Relaxed structures from a DFT study of SiH3(NiPr2) adsorbed on α-quartz SiO2(0001) with 9.7 geminal silanols per nm²

They can include metastable forms and reference structures, such as a clean host or a free molecule. Learned potentials proposed many of the starting structures, and made any amorphous part.

A slab (C6H45NO84Si36), relaxed in r2SCAN+rVV10 with the first 56 atoms held:
172
Lattice="12.8783 0 0 -6.4392 11.153 0 0 0 30" pbc="T T F"
O 4.898 0.035 5
H 0.004 0.703 5.009
O 0.299 1.628 5
H 8.283 2.296 5.009
O 8.578 3.221 5
H 3.683 3.89 5.009
O 3.978 4.815 5
H -0.916 5.483 5.009
O -0.621 6.408 5
H 7.363 7.076 5.009
O 7.658 8.001 5
H 2.764 8.669 5.009
O 3.058 9.595 5
H -1.836 10.263 5.009
H 6.634 0.006 5.192
H 2.035 1.599 5.192
H 10.314 3.192 5.192
H 5.714 4.786 5.192
H 1.115 6.379 5.192
H -3.485 7.972 5.192
H 4.794 9.565 5.192
O 7.541 0.274 5.441
O 2.942 1.867 5.441
O -1.658 3.46 5.441
O 6.621 5.053 5.441
O 2.022 6.647 5.441
O -2.578 8.24 5.441
O 5.701 9.833 5.441
Si 4.106 0.968 6.098
Si -0.493 2.562 6.098
Si 7.786 4.155 6.098
Si 3.187 5.748 6.098
Si -1.413 7.341 6.098
Si 6.866 8.935 6.098
Si 2.267 10.528 6.098
O 9.677 0.513 6.697
O 5.077 2.107 6.697
O 0.478 3.7 6.697
O 8.757 5.293 6.697
O 4.157 6.887 6.697
O -0.442 8.48 6.697
O -5.042 10.073 6.697
O -0.869 1.538 7.291
O 7.41 3.131 7.291
O 2.81 4.724 7.291
O -1.789 6.317 7.291
O 6.49 7.911 7.291
O 1.891 9.504 7.291
O -2.709 11.097 7.291
Si 10.744 0.739 7.89
Si 6.144 2.333 7.89
Si 1.545 3.926 7.89
Si -3.054 5.519 7.89
Si 5.224 7.113 7.89
Si 0.625 8.706 7.89
Si -3.974 10.299 7.89
O 6.611 0.914 8.489
O 2.023 2.51 8.49
O 10.329 4.098 8.457
O 5.692 5.695 8.498
O 1.098 7.293 8.501
O -3.508 8.876 8.485
O 4.774 10.47 8.479
O 10.057 1.569 9.089
O 5.463 3.167 9.095
O 0.863 4.763 9.091
O 9.147 6.346 9.099
O 4.542 7.947 9.094
O -0.061 9.549 9.092
O -4.643 11.14 9.099
Si 1.755 1.481 9.707
Si 10.021 3.072 9.664
Si 5.41 4.658 9.706
Si 0.824 6.252 9.708
Si -3.777 7.843 9.698
Si 4.502 9.441 9.693
Si -0.099 11.041 9.707
O 8.551 3.319 10.273
O 4.905 0.117 10.413
O 0.297 1.694 10.374
O 3.953 4.856 10.373
O -0.635 6.457 10.374
O 7.643 8.04 10.365
O 3.053 9.645 10.376
O 7.492 0.122 10.818
O 2.892 1.725 10.832
O -1.749 3.287 10.817
O 6.538 4.885 10.845
O 1.959 6.477 10.838
O -2.636 8.083 10.819
O 5.649 9.684 10.805
Si 7.87 4.202 11.44
Si 4.185 1.054 11.524
Si -0.434 2.629 11.473
Si 3.246 5.771 11.505
Si -1.342 7.393 11.486
Si 6.941 8.992 11.469
Si 2.346 10.588 11.483
O 9.853 0.529 11.991
O 0.59 3.765 11.968
O 8.926 5.304 11.962
O 4.322 6.858 12.02
O -0.266 8.48 11.996
O -4.853 10.074 11.964
O 5.242 2.142 12.068
O 7.508 3.281 12.71
O 3.709 0.204 12.815
O -0.864 1.789 12.79
O 2.786 4.924 12.801
O -1.804 6.566 12.796
O 6.476 8.18 12.784
O 1.891 9.762 12.798
Si 10.772 0.88 13.279
Si 6.23 2.486 13.311
Si 1.495 4.072 13.282
Si -3.06 5.661 13.267
Si 5.253 7.246 13.287
Si 0.646 8.85 13.284
Si -3.969 10.429 13.277
O 2.075 2.787 14.042
O -2.327 4.415 13.995
O 6.033 6.027 14.003
O 1.383 7.617 14.024
O -3.21 9.182 13.983
O 5.072 10.774 13.981
O 6.903 1.214 14.059
H 1.671 1.906 14.136
H 5.686 5.11 14.137
H 6.497 0.328 14.158
H 10.15 3.542 14.17
H 7.927 6.373 14.239
H 0.984 6.729 14.165
H -3.62 8.312 14.163
H -1.248 9.569 14.238
H 4.662 9.905 14.163
H -5.892 11.051 14.243
O 1.498 0.112 14.292
H 8.899 1.566 14.293
O 9.853 1.761 14.308
O 5.457 3.481 14.326
H -0.349 4.856 14.271
O 0.603 5.052 14.255
O 8.886 6.557 14.269
H 3.374 7.945 14.288
O 4.328 8.139 14.305
O -0.292 9.756 14.28
H 4.114 1.368 15.222
H 5.327 3.275 15.318
H 3.462 4.533 15.496
C 4.082 1.006 16.249
H -2.257 11.071 16.237
H 7.78 3.064 16.338
H 4.469 5.692 16.381
C 3.674 4.949 16.48
H 3.09 1.232 16.643
H 6.146 1.245 16.705
H 2.778 5.462 16.835
H 6.816 5.216 16.928
N 5.26 3.095 16.959
C 5.192 1.608 17.105
Si 6.853 3.773 17.251
H 3.25 3.127 17.498
C 4.069 3.849 17.46
H 5.13 0.048 18.589
C 5.071 1.137 18.551
H 7.343 3.603 18.645
C 4.267 4.426 18.861
H 5.021 5.218 18.853
H 4.11 1.429 18.979
H 5.867 1.541 19.178
H 3.336 4.873 19.214
H 4.575 3.667 19.579

A slab (C6H45NO84Si36), relaxed in r2SCAN+rVV10 with the first 56 atoms held:
172
Lattice="12.8783 0 0 -6.4392 11.153 0 0 0 30" pbc="T T F"
O 4.898 0.035 5
H 0.004 0.703 5.009
O 0.299 1.628 5
H 8.283 2.296 5.009
O 8.578 3.221 5
H 3.683 3.89 5.009
O 3.978 4.815 5
H -0.916 5.483 5.009
O -0.621 6.408 5
H 7.363 7.076 5.009
O 7.658 8.001 5
H 2.764 8.669 5.009
O 3.058 9.595 5
H -1.836 10.263 5.009
H 6.634 0.006 5.192
H 2.035 1.599 5.192
H 10.314 3.192 5.192
H 5.714 4.786 5.192
H 1.115 6.379 5.192
H -3.485 7.972 5.192
H 4.794 9.565 5.192
O 7.541 0.274 5.441
O 2.942 1.867 5.441
O -1.658 3.46 5.441
O 6.621 5.053 5.441
O 2.022 6.647 5.441
O -2.578 8.24 5.441
O 5.701 9.833 5.441
Si 4.106 0.968 6.098
Si -0.493 2.562 6.098
Si 7.786 4.155 6.098
Si 3.187 5.748 6.098
Si -1.413 7.341 6.098
Si 6.866 8.935 6.098
Si 2.267 10.528 6.098
O 9.677 0.513 6.697
O 5.077 2.107 6.697
O 0.478 3.7 6.697
O 8.757 5.293 6.697
O 4.157 6.887 6.697
O -0.442 8.48 6.697
O -5.042 10.073 6.697
O -0.869 1.538 7.291
O 7.41 3.131 7.291
O 2.81 4.724 7.291
O -1.789 6.317 7.291
O 6.49 7.911 7.291
O 1.891 9.504 7.291
O -2.709 11.097 7.291
Si 10.744 0.739 7.89
Si 6.144 2.333 7.89
Si 1.545 3.926 7.89
Si -3.054 5.519 7.89
Si 5.224 7.113 7.89
Si 0.625 8.706 7.89
Si -3.974 10.299 7.89
O 6.609 0.913 8.489
O 2.021 2.51 8.49
O 10.33 4.098 8.456
O 5.691 5.694 8.494
O 1.1 7.294 8.503
O -3.509 8.876 8.486
O 4.776 10.471 8.482
O 10.055 1.569 9.088
O 5.464 3.167 9.096
O 0.864 4.764 9.091
O 9.148 6.345 9.1
O 4.542 7.946 9.094
O -0.063 9.548 9.092
O -4.644 11.14 9.098
Si 1.753 1.481 9.708
Si 10.02 3.072 9.662
Si 5.41 4.659 9.704
Si 0.826 6.252 9.71
Si -3.777 7.842 9.699
Si 4.503 9.441 9.694
Si -0.102 11.04 9.707
O 8.55 3.322 10.271
O 4.903 0.113 10.414
O 0.295 1.693 10.376
O 3.953 4.853 10.371
O -0.632 6.459 10.376
O 7.642 8.036 10.366
O 3.052 9.646 10.375
O 7.49 0.121 10.818
O 2.891 1.725 10.832
O -1.75 3.287 10.816
O 6.538 4.892 10.841
O 1.961 6.474 10.842
O -2.636 8.082 10.819
O 5.648 9.679 10.81
Si 7.871 4.209 11.435
Si 4.183 1.052 11.525
Si -0.437 2.629 11.474
Si 3.247 5.763 11.507
Si -1.341 7.395 11.487
Si 6.94 8.985 11.472
Si 2.345 10.589 11.482
O 9.852 0.531 11.988
O 0.586 3.765 11.971
O 8.927 5.311 11.958
O 4.325 6.844 12.029
O -0.266 8.484 11.999
O -4.852 10.066 11.966
O 5.242 2.14 12.064
O 7.503 3.294 12.707
O 3.703 0.207 12.818
O -0.869 1.791 12.792
O 2.787 4.91 12.799
O -1.801 6.567 12.797
O 6.477 8.169 12.787
O 1.894 9.761 12.796
Si 10.766 0.881 13.279
Si 6.231 2.485 13.303
Si 1.493 4.066 13.285
Si -3.06 5.663 13.265
Si 5.252 7.242 13.296
Si 0.648 8.852 13.285
Si -3.972 10.428 13.28
O 6.926 1.217 14.038
O 2.061 2.777 14.045
O -2.331 4.414 13.991
O 6.025 6.031 14.036
O 1.388 7.617 14.02
O -3.21 9.187 13.991
O 5.067 10.775 13.98
H 1.652 1.897 14.129
H 5.697 5.103 14.144
H 6.515 0.338 14.165
H 10.143 3.543 14.168
H 7.929 6.375 14.243
H 0.989 6.73 14.166
H -3.618 8.315 14.169
H 4.657 9.905 14.16
H -5.905 11.046 14.232
O 1.485 0.108 14.288
H 8.889 1.562 14.286
O 9.843 1.758 14.308
O 5.457 3.472 14.324
H -0.346 4.86 14.275
O 0.608 5.052 14.259
O 8.888 6.56 14.267
H 3.367 7.955 14.273
O 4.322 8.144 14.302
H -1.238 9.573 14.26
O -0.281 9.76 14.285
H 3.895 1.457 15.302
H 5.31 3.258 15.312
H 3.654 4.748 15.302
H 5.132 0.547 16.202
C 4.16 1.043 16.275
H 7.619 3.854 16.413
C 3.501 4.989 16.352
H 3.326 6.063 16.438
H 3.417 0.286 16.53
H 2.593 4.483 16.684
H 5.551 5.234 16.867
H 7.207 1.534 17.016
N 5.162 3.202 16.958
C 4.712 4.611 17.202
C 4.189 2.134 17.338
Si 6.865 2.942 17.307
H 3.206 2.612 17.351
H 5.388 0.967 18.723
C 4.454 1.534 18.718
H 7.242 3.247 18.713
C 4.444 4.925 18.672
H 4.233 5.99 18.786
H 3.654 0.839 18.981
H 3.571 4.378 19.035
H 5.297 4.679 19.306
H 4.512 2.297 19.494

A slab (C6H45NO84Si36), relaxed in r2SCAN+rVV10 with the first 56 atoms held:
172
Lattice="12.8783 0 0 -6.4392 11.153 0 0 0 30" pbc="T T F"
O 4.898 0.035 5
H 0.004 0.703 5.009
O 0.299 1.628 5
H 8.283 2.296 5.009
O 8.578 3.221 5
H 3.683 3.89 5.009
O 3.978 4.815 5
H -0.916 5.483 5.009
O -0.621 6.408 5
H 7.363 7.076 5.009
O 7.658 8.001 5
H 2.764 8.669 5.009
O 3.058 9.595 5
H -1.836 10.263 5.009
H 6.634 0.006 5.192
H 2.035 1.599 5.192
H 10.314 3.192 5.192
H 5.714 4.786 5.192
H 1.115 6.379 5.192
H -3.485 7.972 5.192
H 4.794 9.565 5.192
O 7.541 0.274 5.441
O 2.942 1.867 5.441
O -1.658 3.46 5.441
O 6.621 5.053 5.441
O 2.022 6.647 5.441
O -2.578 8.24 5.441
O 5.701 9.833 5.441
Si 4.106 0.968 6.098
Si -0.493 2.562 6.098
Si 7.786 4.155 6.098
Si 3.187 5.748 6.098
Si -1.413 7.341 6.098
Si 6.866 8.935 6.098
Si 2.267 10.528 6.098
O 9.677 0.513 6.697
O 5.077 2.107 6.697
O 0.478 3.7 6.697
O 8.757 5.293 6.697
O 4.157 6.887 6.697
O -0.442 8.48 6.697
O -5.042 10.073 6.697
O -0.869 1.538 7.291
O 7.41 3.131 7.291
O 2.81 4.724 7.291
O -1.789 6.317 7.291
O 6.49 7.911 7.291
O 1.891 9.504 7.291
O -2.709 11.097 7.291
Si 10.744 0.739 7.89
Si 6.144 2.333 7.89
Si 1.545 3.926 7.89
Si -3.054 5.519 7.89
Si 5.224 7.113 7.89
Si 0.625 8.706 7.89
Si -3.974 10.299 7.89
O 6.612 0.914 8.488
O 2.021 2.509 8.49
O 10.324 4.098 8.46
O 5.691 5.694 8.494
O 1.099 7.293 8.501
O -3.508 8.876 8.485
O 4.775 10.471 8.481
O 10.056 1.569 9.088
O 5.463 3.166 9.095
O 0.864 4.764 9.091
O 9.147 6.347 9.099
O 4.543 7.946 9.095
O -0.062 9.548 9.092
O -4.644 11.139 9.099
Si 1.753 1.48 9.707
Si 10.019 3.071 9.667
Si 5.411 4.658 9.704
Si 0.825 6.252 9.708
Si -3.777 7.843 9.698
Si 4.503 9.441 9.694
Si -0.1 11.041 9.705
O 8.55 3.313 10.284
O 4.904 0.118 10.408
O 0.295 1.69 10.375
O 3.954 4.855 10.372
O -0.633 6.458 10.375
O 7.644 8.041 10.367
O 3.052 9.645 10.375
O 7.491 0.12 10.818
O 2.89 1.726 10.832
O -1.748 3.287 10.817
O 6.54 4.891 10.839
O 1.96 6.477 10.838
O -2.635 8.083 10.819
O 5.648 9.681 10.809
Si 7.868 4.206 11.442
Si 4.185 1.054 11.521
Si -0.436 2.626 11.474
Si 3.247 5.769 11.505
Si -1.341 7.395 11.486
Si 6.941 8.99 11.472
Si 2.345 10.587 11.482
O 9.853 0.528 11.988
O 0.593 3.759 11.97
O 8.927 5.307 11.96
O 4.324 6.852 12.025
O -0.265 8.483 11.996
O -4.855 10.073 11.97
O 5.243 2.144 12.06
O 7.492 3.303 12.721
O 3.711 0.205 12.812
O -0.868 1.79 12.792
O 2.785 4.919 12.799
O -1.801 6.567 12.796
O 6.478 8.174 12.787
O 1.894 9.761 12.797
Si 10.766 0.881 13.279
Si 6.218 2.492 13.311
Si 1.496 4.069 13.284
Si -3.059 5.664 13.265
Si 5.254 7.243 13.292
Si 0.647 8.853 13.284
Si -3.966 10.432 13.279
O -2.33 4.417 13.996
O 6.034 6.024 14.013
O 1.381 7.617 14.022
O -3.21 9.187 13.988
O 5.067 10.777 13.986
O 6.909 1.225 14.052
H 1.683 1.896 14.124
O 2.07 2.788 14.054
H 5.689 5.105 14.142
H 6.507 0.339 14.165
H 10.147 3.543 14.168
H 7.926 6.381 14.229
H 0.98 6.73 14.16
H -3.62 8.317 14.168
H -1.243 9.576 14.248
H 4.657 9.907 14.167
H -5.887 11.061 14.246
O 1.502 0.124 14.29
H 8.886 1.569 14.276
O 9.841 1.762 14.303
O 5.436 3.476 14.328
H -0.353 4.855 14.262
O 0.6 5.05 14.254
O 8.886 6.56 14.267
H 3.375 7.944 14.29
O 4.329 8.137 14.308
O -0.286 9.762 14.28
H 5.251 3.243 15.305
H 3.706 4.902 15.284
H 4.138 0.861 15.6
H 7.148 4.368 16.059
C 3.479 4.974 16.347
H 2.875 2.945 16.433
H 2.473 5.386 16.446
H 7.601 2.749 16.614
H 4.173 5.682 16.805
H 6.203 0.687 16.868
Si 4.827 1.225 16.86
N 4.895 2.981 16.906
C 7.263 3.736 16.94
C 3.532 3.603 17.012
H 8.047 4.167 17.566
C 5.961 3.631 17.727
H 5.609 4.646 17.93
H 4.071 0.641 18
C 3 3.674 18.441
H 1.967 4.023 18.424
H 6.657 1.954 18.923
H 3.018 2.7 18.931
H 3.575 4.379 19.047
C 6.204 2.938 19.068
H 5.284 2.813 19.637
H 6.899 3.528 19.671

A slab (C6H45NO84Si36), relaxed in r2SCAN+rVV10 with the first 56 atoms held:
172
Lattice="12.8783 0 0 -6.4392 11.153 0 0 0 30" pbc="T T F"
O 4.898 0.035 5
H 0.004 0.703 5.009
O 0.299 1.628 5
H 8.283 2.296 5.009
O 8.578 3.221 5
H 3.683 3.89 5.009
O 3.978 4.815 5
H -0.916 5.483 5.009
O -0.621 6.408 5
H 7.363 7.076 5.009
O 7.658 8.001 5
H 2.764 8.669 5.009
O 3.058 9.595 5
H -1.836 10.263 5.009
H 6.634 0.006 5.192
H 2.035 1.599 5.192
H 10.314 3.192 5.192
H 5.714 4.786 5.192
H 1.115 6.379 5.192
H -3.485 7.972 5.192
H 4.794 9.565 5.192
O 7.541 0.274 5.441
O 2.942 1.867 5.441
O -1.658 3.46 5.441
O 6.621 5.053 5.441
O 2.022 6.647 5.441
O -2.578 8.24 5.441
O 5.701 9.833 5.441
Si 4.106 0.968 6.098
Si -0.493 2.562 6.098
Si 7.786 4.155 6.098
Si 3.187 5.748 6.098
Si -1.413 7.341 6.098
Si 6.866 8.935 6.098
Si 2.267 10.528 6.098
O 9.677 0.513 6.697
O 5.077 2.107 6.697
O 0.478 3.7 6.697
O 8.757 5.293 6.697
O 4.157 6.887 6.697
O -0.442 8.48 6.697
O -5.042 10.073 6.697
O -0.869 1.538 7.291
O 7.41 3.131 7.291
O 2.81 4.724 7.291
O -1.789 6.317 7.291
O 6.49 7.911 7.291
O 1.891 9.504 7.291
O -2.709 11.097 7.291
Si 10.744 0.739 7.89
Si 6.144 2.333 7.89
Si 1.545 3.926 7.89
Si -3.054 5.519 7.89
Si 5.224 7.113 7.89
Si 0.625 8.706 7.89
Si -3.974 10.299 7.89
O 6.621 0.914 8.483
O 2.015 2.504 8.482
O 10.3 4.101 8.488
O 5.695 5.692 8.482
O 1.096 7.286 8.488
O -3.503 8.879 8.485
O 4.777 10.473 8.487
O 10.066 1.575 9.096
O 5.466 3.168 9.096
O 0.868 4.759 9.096
O 9.144 6.355 9.094
O 4.547 7.948 9.097
O -0.054 9.542 9.094
O -4.653 11.133 9.095
Si 1.745 1.474 9.697
Si 10.029 3.068 9.701
Si 5.427 4.662 9.698
Si 0.826 6.253 9.7
Si -3.772 7.848 9.7
Si 4.508 9.442 9.701
Si -0.09 11.037 9.698
O 4.897 0.098 10.37
O 0.293 1.68 10.374
O 8.577 3.279 10.376
O 3.975 4.87 10.376
O -0.628 6.454 10.374
O 7.658 8.059 10.383
O 3.057 9.649 10.378
O 7.491 0.117 10.818
O 2.887 1.716 10.815
O -1.709 3.302 10.824
O 6.572 4.905 10.813
O 1.967 6.488 10.821
O -2.626 8.085 10.816
O 5.651 9.679 10.821
Si 4.188 1.039 11.479
Si -0.411 2.618 11.489
Si 7.87 4.225 11.482
Si 3.267 5.809 11.486
Si -1.33 7.4 11.482
Si 6.948 9 11.491
Si 2.346 10.588 11.489
O 9.854 0.528 11.998
O 5.248 2.145 11.98
O 0.662 3.709 11.997
O 8.94 5.319 11.987
O 4.335 6.905 11.991
O -0.251 8.489 11.979
O -4.866 10.098 12.001
O 3.742 0.205 12.788
O -0.859 1.786 12.801
O 7.416 3.401 12.796
O 2.82 4.979 12.799
O -1.779 6.579 12.8
O 6.494 8.17 12.803
O 1.896 9.754 12.798
Si 10.764 0.89 13.291
Si 6.169 2.487 13.271
Si 1.575 4.069 13.289
Si -3.029 5.673 13.284
Si 5.245 7.262 13.286
Si 0.649 8.844 13.281
Si -3.94 10.453 13.286
O 6.929 1.22 13.934
O 2.319 2.825 14.006
O -2.29 4.423 13.996
O 5.987 6.012 13.997
O 1.395 7.598 13.996
O -3.195 9.197 13.982
O 5.055 10.797 14.019
H 6.481 0.396 14.202
H 1.917 1.955 14.2
H 10.18 3.552 14.179
H 5.579 5.144 14.186
H 0.987 6.729 14.183
H -3.609 8.334 14.183
H 4.64 9.932 14.206
O 1.581 0.19 14.308
H 8.887 1.605 14.271
O 9.841 1.805 14.287
H 4.304 3.155 14.315
O 5.254 3.37 14.299
H -0.306 4.776 14.283
O 0.648 4.968 14.296
H 7.97 6.374 14.284
O 8.924 6.568 14.294
H 3.36 7.964 14.269
O 4.315 8.152 14.296
H -1.248 9.541 14.26
O -0.29 9.721 14.29
H -5.812 11.15 14.301
H 1.889 10.691 15.48
H 4.702 0.632 15.649
H 7.459 2.376 16.343
H 2.806 9.42 16.31
C 2.224 10.334 16.454
H 0.415 9.3 16.873
H 2.898 11.083 16.875
Si 4.966 0.051 17.004
H -1.915 9.787 16.955
H 5.951 2.746 17.181
C 7.011 2.516 17.328
C 1.027 10.061 17.367
N 6.597 0.083 17.531
H 7.472 3.383 17.806
H 4.096 0.829 17.925
C 7.188 1.264 18.182
H 8.261 1.074 18.265
H 2.066 8.578 18.555
C 1.483 9.488 18.708
H 2.115 10.197 19.249
H 0.624 9.248 19.336
C 6.648 1.481 19.596
H 5.583 1.722 19.572
H 7.168 2.309 20.083
H 6.778 0.585 20.203

The free adsorbate (C6H17NSi), relaxed in r2SCAN+rVV10:
25
C6H17NSi
Si 2.062 0.782 -0.291
H 2.828 0.69 0.99
H 1.958 2.223 -0.627
H 2.868 0.077 -1.32
C -0.608 -1.886 -1.299
C 0.401 -1.386 -0.267
C 0.122 -1.97 1.119
N 0.497 0.08 -0.26
C -0.703 0.824 0.153
C -0.508 1.549 1.484
C -1.164 1.785 -0.94
H -1.624 -1.574 -1.048
H -0.366 -1.498 -2.289
H -0.602 -2.977 -1.342
H 1.388 -1.749 -0.582
H -0.856 -1.657 1.489
H 0.878 -1.642 1.835
H 0.128 -3.061 1.087
H -1.496 0.086 0.297
H 0.26 2.322 1.395
H -0.201 0.854 2.265
H -1.431 2.04 1.799
H -1.339 1.248 -1.873
H -2.087 2.292 -0.649
H -0.406 2.549 -1.126
